Relaxed point defects in Nb3Ni5O12 (R3)

Each is one defect in a periodic cell, named by the atoms that it adds and removes. Nearby atoms may have rearranged, and its site needn't be the most stable one. Unless it was free, the lattice is the bulk crystal's, which may come from another functional.

One O vacancy (Nb12Ni20O47, net moment 20 μB), relaxed in r2SCAN:
79
Lattice="10.1839 0 0 -15.2759 8.8195 0 -25.4598 14.6992 9.4133" pbc="T T T"
Ni -5.157 5.833 0.211
Ni 7.649 1.44 0.254
Ni 2.542 1.452 0.257
Ni -10.194 5.914 0.252
O -3.471 2.994 1.2
O 1.615 2.979 1.237
O -0.831 4.302 1.196
O -3.277 5.935 1.208
O -11.131 7.417 1.213
O -6.037 7.376 1.222
O -13.586 8.695 1.195
O -8.503 8.744 1.249
O -16.02 10.328 1.196
O -10.943 10.352 1.193
O -5.928 4.287 1.277
O -8.418 5.918 1.256
Nb -2.532 4.421 2.004
Nb -10.192 8.84 2.025
Nb -5.103 8.786 2.003
Nb 2.543 4.403 2.059
Ni -7.654 7.359 2.542
Ni -12.72 7.351 2.57
Ni -15.281 11.74 2.569
Ni -20.334 11.751 2.59
O -1.666 5.723 3.545
O -9.48 7.39 3.531
O -4.374 7.406 3.544
O -6.66 8.9 3.518
O -14.403 10.126 3.522
O -9.327 10.125 3.54
O -17.114 11.825 3.519
O -19.386 13.333 3.526
O -6.798 5.735 3.567
O -11.755 8.908 3.556
O -11.994 11.83 3.571
O -14.293 13.276 3.579
Nb -20.382 14.669 4.542
Nb -17.799 10.29 4.572
Nb -12.768 10.329 4.555
Nb -25.414 14.689 4.555
Ni -10.206 8.809 4.936
Ni -5.072 8.791 4.932
Ni -17.811 13.256 4.933
Ni -12.723 13.224 5.042
O -16.205 10.358 5.744
O -18.713 11.656 5.748
O -23.656 17.659 5.771
O -11.123 10.348 5.899
O -13.54 11.57 5.889
O -21.066 13.307 5.898
O -16.026 13.283 5.906
O -23.9 14.781 5.906
O -18.789 14.784 5.875
O -26.314 16.019 5.879
O -21.224 16.042 5.894
O -28.72 17.689 5.872
Nb -10.062 11.672 7.01
Nb -17.813 16.163 7.011
Nb -22.887 16.351 7.029
Nb -15.492 11.698 7.082
Ni -20.397 14.699 7.402
Ni -15.256 14.684 7.393
Ni -27.993 19.129 7.398
O -14.542 13.021 8.229
O -19.564 13.091 8.215
O -17.077 14.783 8.217
O -22.206 14.852 8.212
O -24.458 16.226 8.217
O -19.367 16.203 8.23
O -27.179 17.487 8.227
O -22.117 17.615 8.234
O -29.798 19.204 8.208
O -26.965 20.623 8.205
O -24.583 19.253 8.258
Ni -32.651 19.675 8.294
Ni -33.038 21.935 9.059
Ni -28.029 22.042 9.133
Ni -30.521 17.635 9.208
Ni -25.437 17.653 9.198
